Relaxed crystal structures

Cr3GeN (Pmc21), relaxed in r2SCAN:
{"group": "Pmc2_1", "cell": {"a": 4.138, "b": 5.548, "c": 5.436}, "sites": [["Cr", "2a", 0, 0.0523, 0], ["Cr", "2a", 0, 0.4382, 0.3796], ["Cr", "2b", 0.5, 0.2775, 0.7278], ["Ge", "2b", 0.5, 0.2173, 0.2228], ["N", "2a", 0, 0.2548, 0.6952]]}

Cr3GeN (P4/mbm), no spin, relaxed in r2SCAN:
{"group": "P4/mbm", "cell": {"a": 5.263, "c": 3.931}, "sites": [["N", "2a", 0, 0, 0], ["Cr", "2b", 0, 0, 0.5], ["Cr", "4g", 0.1893, 0.6893, 0], ["Ge", "2c", 0, 0.5, 0.5]]}

TiNb2Ge2 (P4/mbm), no spin, relaxed in r2SCAN:
{"group": "P4/mbm", "cell": {"a": 6.776, "c": 3.575}, "sites": [["Ti", "2a", 0, 0, 0], ["Nb", "4h", 0.1694, 0.6694, 0.5], ["Ge", "4g", 0.3671, 0.8671, 0]]}

HfNb2Ge2 (P4/mbm), relaxed in r2SCAN:
{"group": "P4/mbm", "cell": {"a": 6.971, "c": 3.551}, "sites": [["Hf", "2a", 0, 0, 0], ["Nb", "4h", 0.1686, 0.6686, 0.5], ["Ge", "4g", 0.3696, 0.8696, 0]]}

TiV2Ge2 (P4/mbm), relaxed in r2SCAN:
{"group": "P4/mbm", "cell": {"a": 6.618, "c": 3.315}, "sites": [["Ti", "2a", 0, 0, 0], ["V", "4h", 0.1677, 0.6677, 0.5], ["Ge", "4g", 0.3664, 0.8664, 0]]}

TiTa2Ge2 (P4/mbm), no spin, relaxed in r2SCAN:
{"group": "P4/mbm", "cell": {"a": 6.743, "c": 3.569}, "sites": [["Ti", "2a", 0, 0, 0], ["Ta", "4h", 0.1684, 0.6684, 0.5], ["Ge", "4g", 0.3663, 0.8663, 0]]}

Lu2MgGe2 (P4/mbm), relaxed in r2SCAN:
{"group": "P4/mbm", "cell": {"a": 7.101, "c": 4.136}, "sites": [["Mg", "2a", 0, 0, 0], ["Lu", "4h", 0.1773, 0.6773, 0.5], ["Ge", "4g", 0.3753, 0.8753, 0]]}

MgHf2Ge2 (P4/mbm), no spin, relaxed in r2SCAN:
{"group": "P4/mbm", "cell": {"a": 7.069, "c": 3.726}, "sites": [["Mg", "2a", 0, 0, 0], ["Hf", "4h", 0.1613, 0.6613, 0.5], ["Ge", "4g", 0.3605, 0.8605, 0]]}

ZrNb2Ge2 (P4/mbm), relaxed in r2SCAN:
{"group": "P4/mbm", "cell": {"a": 7.019, "c": 3.555}, "sites": [["Zr", "2a", 0, 0, 0], ["Nb", "4h", 0.1682, 0.6682, 0.5], ["Ge", "4g", 0.3701, 0.8701, 0]]}
